Relaxed crystal structures

Pr2WN4 (Fd-3m), relaxed in r2SCAN:
{"group": "Fd-3m", "origin": 2, "cell": {"a": 9.646}, "sites": [["W", "8a", 0.125, 0.125, 0.125], ["Pr", "16d", 0.5, 0.5, 0.5], ["N", "32e", 0.2388, 0.2388, 0.2388]]}

PrN (P63mc), relaxed in r2SCAN:
{"group": "P6_3mc", "cell": {"a": 4.199, "c": 5.422}, "sites": [["Pr", "2b", "1/3", "2/3", 0], ["N", "2b", "1/3", "2/3", 0.4551]]}

LaPrN2 (P3m1), relaxed in r2SCAN:
{"group": "P3m1", "cell": {"a": 4.179, "c": 5.637}, "sites": [["Pr", "1b", "1/3", "2/3", 0], ["N", "1b", "1/3", "2/3", 0.4314], ["La", "1c", "2/3", "1/3", 0.4976], ["N", "1c", "2/3", "1/3", 0.9393]]}

PrInN2 (Pna21), relaxed in r2SCAN:
{"group": "Pna2_1", "cell": {"a": 6.582, "b": 7.654, "c": 5.771}, "sites": [["In", "4a", 0.0759, 0.1286, 0], ["Pr", "4a", 0.3982, 0.1238, 0.4917], ["N", "4a", 0.4024, 0.135, 0.9136], ["N", "4a", 0.0543, 0.1118, 0.3753]]}

PrAcN2 (Pna21), relaxed in r2SCAN:
{"group": "Pna2_1", "cell": {"a": 7.272, "b": 8.401, "c": 6.018}, "sites": [["Pr", "4a", 0.0781, 0.1253, 0], ["Ac", "4a", 0.4115, 0.1242, 0.4956], ["N", "4a", 0.4072, 0.132, 0.9238], ["N", "4a", 0.0743, 0.1193, 0.4001]]}

PrAcN2 (P63mc), relaxed in r2SCAN:
{"group": "P6_3mc", "cell": {"a": 4.076, "c": 12.905}, "sites": [["Pr", "2a", 0, 0, 0], ["N", "2a", 0, 0, 0.1852], ["Ac", "2b", "1/3", "2/3", 0.2472], ["N", "2b", "1/3", "2/3", 0.4446]]}

PrAcN2 (Cmmm), relaxed in r2SCAN:
{"group": "Cmmm", "cell": {"a": 9.314, "b": 9.641, "c": 4.295}, "sites": [["Pr", "4g", 0.1871, 0, 0], ["N", "4h", 0.3146, 0, 0.5], ["N", "4i", 0, 0.1688, 0], ["Ac", "4j", 0, 0.3054, 0.5]]}

PrInN2 (Pna21), relaxed in PBEsol:
{"group": "Pna2_1", "cell": {"a": 6.557, "b": 7.636, "c": 5.722}, "sites": [["In", "4a", 0.0763, 0.129, 0], ["Pr", "4a", 0.398, 0.1241, 0.4922], ["N", "4a", 0.4036, 0.1339, 0.9154], ["N", "4a", 0.0541, 0.1119, 0.3774]]}
